Relaxed crystal structures

MgSc2O4 (Fd-3m), relaxed in r2SCAN:
{"group": "Fd-3m", "origin": 2, "cell": {"a": 8.746}, "sites": [["Mg", "8a", 0.125, 0.125, 0.125], ["Sc", "16d", 0.5, 0.5, 0.5], ["O", "32e", 0.2588, 0.2588, 0.2588]]}

MgCo2O4 (Fd-3m), relaxed in r2SCAN:
{"group": "Fd-3m", "origin": 2, "cell": {"a": 8.081}, "sites": [["Mg", "8a", 0.125, 0.125, 0.125], ["Co", "16d", 0.5, 0.5, 0.5], ["O", "32e", 0.264, 0.264, 0.264]]}

MgGa2O4 (Fd-3m), relaxed in r2SCAN:
{"group": "Fd-3m", "origin": 2, "cell": {"a": 8.339}, "sites": [["Mg", "8a", 0.125, 0.125, 0.125], ["Ga", "16d", 0.5, 0.5, 0.5], ["O", "32e", 0.2613, 0.2613, 0.2613]]}

Mg2MoO4 (Fd-3m), relaxed in r2SCAN:
{"group": "Fd-3m", "origin": 2, "cell": {"a": 8.522}, "sites": [["Mo", "8a", 0.125, 0.125, 0.125], ["Mg", "16d", 0.5, 0.5, 0.5], ["O", "32e", 0.256, 0.256, 0.256]]}

Mg4As2O (Fd-3m), relaxed in r2SCAN:
{"group": "Fd-3m", "origin": 2, "cell": {"a": 10.314}, "sites": [["O", "8a", 0.125, 0.125, 0.125], ["As", "16d", 0.5, 0.5, 0.5], ["Mg", "32e", 0.2433, 0.2433, 0.2433]]}

Mg2SnO4 (Fd-3m), relaxed in r2SCAN:
{"group": "Fd-3m", "origin": 2, "cell": {"a": 8.572}, "sites": [["Sn", "8a", 0.125, 0.125, 0.125], ["Mg", "16d", 0.5, 0.5, 0.5], ["O", "32e", 0.2576, 0.2576, 0.2576]]}

Mg2RuO4 (Fd-3m), relaxed in r2SCAN:
{"group": "Fd-3m", "origin": 2, "cell": {"a": 8.454}, "sites": [["Ru", "8a", 0.125, 0.125, 0.125], ["Mg", "16d", 0.5, 0.5, 0.5], ["O", "32e", 0.2555, 0.2555, 0.2555]]}
